Relaxed structures: Fm-3m NaH(100) on P42/mnm SnO2(100)

4 cells of NaH(100) on 3 of SnO2(100), with [001] along [010]; the film is strained by +1.0% and −0.1% in the plane and +0.1% along its normal. The learned potential PET-MAD placed the film on the substrate, for up to three pairs of terminations. DFT then relaxed up to 6 Å on each side of the interface, with the rest of the substrate held and the rest of the film rigid, and the same atoms of each slab alone.

The interface (32 H, 32 Na, 48 O and 24 Sn atoms), relaxed in r2SCAN+rVV10:
136
Lattice="0 4.7519 0 -9.6145 0 0 0 0 51.2" pbc="T T F"
O -6.41 1.725 6.633
O -3.206 1.725 6.633
O -0.001 1.725 6.633
Sn -8.013 2.321 7.667
Sn -4.808 2.321 7.667
Sn -1.603 2.321 7.667
O -6.41 3.425 8.526
O -3.205 3.425 8.526
O 0 3.425 8.526
O -8.013 0.973 9.184
O -4.809 0.973 9.184
O -1.604 0.973 9.184
Sn -6.411 0.005 10.069
Sn -3.206 0.005 10.069
Sn -0.001 0.005 10.069
O -8.013 3.822 10.977
O -4.809 3.822 10.977
O -1.604 3.822 10.977
O -6.41 1.451 11.528
O -3.205 1.451 11.528
O 0 1.451 11.528
Sn -8.012 2.376 12.441
Sn -4.807 2.376 12.441
Sn -1.602 2.376 12.441
O -6.41 3.3 13.364
O -3.205 3.3 13.364
O 0 3.3 13.364
O -8.012 0.923 13.893
O -4.807 0.923 13.893
O -1.602 0.923 13.893
Sn -6.41 0 14.817
Sn -3.205 0 14.817
Sn 0 0 14.817
O -8.012 3.828 15.74
O -4.807 3.828 15.74
O -1.602 3.828 15.74
O -6.41 1.452 16.269
O -3.205 1.452 16.269
O 0 1.452 16.269
Sn -8.012 2.376 17.193
Sn -4.807 2.376 17.193
Sn -1.602 2.376 17.193
O -6.41 3.3 18.116
O -3.205 3.3 18.116
O 0 3.3 18.116
O -8.012 0.923 18.645
O -4.807 0.923 18.645
O -1.602 0.923 18.645
Sn -6.41 0 19.569
Sn -3.205 0 19.569
Sn 0 0 19.569
O -8.012 3.824 20.494
O -4.803 3.83 20.495
O -1.606 3.83 20.494
O -6.408 1.435 21.047
O -3.205 1.448 21.043
O -0.001 1.436 21.047
Sn -8.012 2.367 21.946
Sn -4.801 2.384 21.946
Sn -1.608 2.385 21.946
O -6.405 3.34 22.832
O -0.004 3.34 22.835
O -3.204 3.344 22.895
O -8.011 1.049 23.528
O -4.818 1.048 23.492
O -1.591 1.047 23.488
Sn -9.609 4.679 24.336
Sn -6.413 4.674 24.335
Sn -3.205 0.006 24.371
O -8.011 3.948 25.324
O -4.812 4.171 25.462
O -1.596 4.186 25.468
H -3.24 0.786 27.646
Na -8.048 3.097 27.578
Na -3.252 3.119 27.575
Na -0.904 0.607 27.745
Na -5.583 0.61 27.754
H -8.057 0.764 27.756
H -5.692 2.969 27.879
H -0.796 2.965 27.883
Na -8.053 0.7 30.115
Na -3.242 0.707 30.134
H -3.245 3.085 30.111
H -5.625 0.663 30.152
H -0.862 0.662 30.154
Na -5.663 3.042 30.157
Na -0.825 3.041 30.156
H -8.05 3.079 30.167
H -8.051 0.685 32.531
Na -5.648 0.685 32.531
H -3.244 0.685 32.531
Na -0.841 0.685 32.531
Na -8.051 3.061 32.531
H -5.648 3.061 32.531
Na -3.244 3.061 32.531
H -0.841 3.061 32.531
Na -8.051 0.685 34.912
H -5.648 0.685 34.912
Na -3.244 0.685 34.912
H -0.841 0.685 34.912
H -8.051 3.061 34.912
Na -5.648 3.061 34.912
H -3.244 3.061 34.912
Na -0.841 3.061 34.912
H -8.051 0.685 37.292
Na -5.648 0.685 37.292
H -3.244 0.685 37.292
Na -0.841 0.685 37.292
Na -8.051 3.061 37.292
H -5.648 3.061 37.292
Na -3.244 3.061 37.292
H -0.841 3.061 37.292
Na -8.051 0.685 39.673
H -5.648 0.685 39.673
Na -3.244 0.685 39.673
H -0.841 0.685 39.673
H -8.051 3.061 39.673
Na -5.648 3.061 39.673
H -3.244 3.061 39.673
Na -0.841 3.061 39.673
H -8.051 0.69 42.041
Na -5.638 0.691 42.046
H -3.244 0.69 42.041
Na -0.831 0.691 42.046
Na -8.042 3.067 42.046
H -5.648 3.066 42.041
Na -3.235 3.067 42.046
H -0.84 3.066 42.041
Na -8.051 0.684 44.414
H -5.652 0.684 44.435
Na -3.244 0.684 44.414
H -0.845 0.684 44.435
H -8.056 3.06 44.435
Na -5.647 3.06 44.414
H -3.249 3.06 44.435
Na -0.84 3.06 44.414

The strained slab of Fm-3m NaH(100) alone (32 H and 32 Na atoms), relaxed in r2SCAN+rVV10:
64
Lattice="0 4.7519 0 -9.6145 0 0 0 0 30.24" pbc="T T F"
H -8.042 0.684 6.797
Na -5.636 0.686 6.814
H -3.237 0.686 6.799
Na -0.832 0.686 6.811
Na -8.04 3.061 6.811
H -5.637 3.062 6.798
Na -3.235 3.063 6.813
H -0.834 3.061 6.793
Na -8.04 0.683 9.183
H -5.643 0.687 9.188
Na -3.232 0.684 9.184
H -0.834 0.685 9.185
H -8.046 3.062 9.181
Na -5.639 3.06 9.185
H -3.237 3.062 9.185
Na -0.829 3.06 9.182
H -8.043 0.686 11.543
Na -5.64 0.686 11.543
H -3.236 0.686 11.543
Na -0.832 0.686 11.543
Na -8.043 3.062 11.543
H -5.64 3.062 11.543
Na -3.236 3.062 11.543
H -0.832 3.062 11.543
Na -8.043 0.686 13.924
H -5.64 0.686 13.924
Na -3.236 0.686 13.924
H -0.832 0.686 13.924
H -8.043 3.062 13.924
Na -5.64 3.062 13.924
H -3.236 3.062 13.924
Na -0.832 3.062 13.924
H -8.043 0.686 16.305
Na -5.64 0.686 16.305
H -3.236 0.686 16.305
Na -0.832 0.686 16.305
Na -8.043 3.062 16.305
H -5.64 3.062 16.305
Na -3.236 3.062 16.305
H -0.832 3.062 16.305
Na -8.043 0.686 18.685
H -5.64 0.686 18.685
Na -3.236 0.686 18.685
H -0.832 0.686 18.685
H -8.043 3.062 18.685
Na -5.64 3.062 18.685
H -3.236 3.062 18.685
Na -0.832 3.062 18.685
H -8.043 0.691 21.054
Na -5.63 0.692 21.058
H -3.236 0.691 21.054
Na -0.823 0.692 21.058
Na -8.034 3.068 21.058
H -5.639 3.067 21.054
Na -3.227 3.068 21.058
H -0.832 3.067 21.054
Na -8.043 0.685 23.426
H -5.644 0.685 23.447
Na -3.236 0.685 23.426
H -0.837 0.685 23.447
H -8.048 3.061 23.447
Na -5.639 3.062 23.426
H -3.241 3.061 23.447
Na -0.832 3.062 23.426
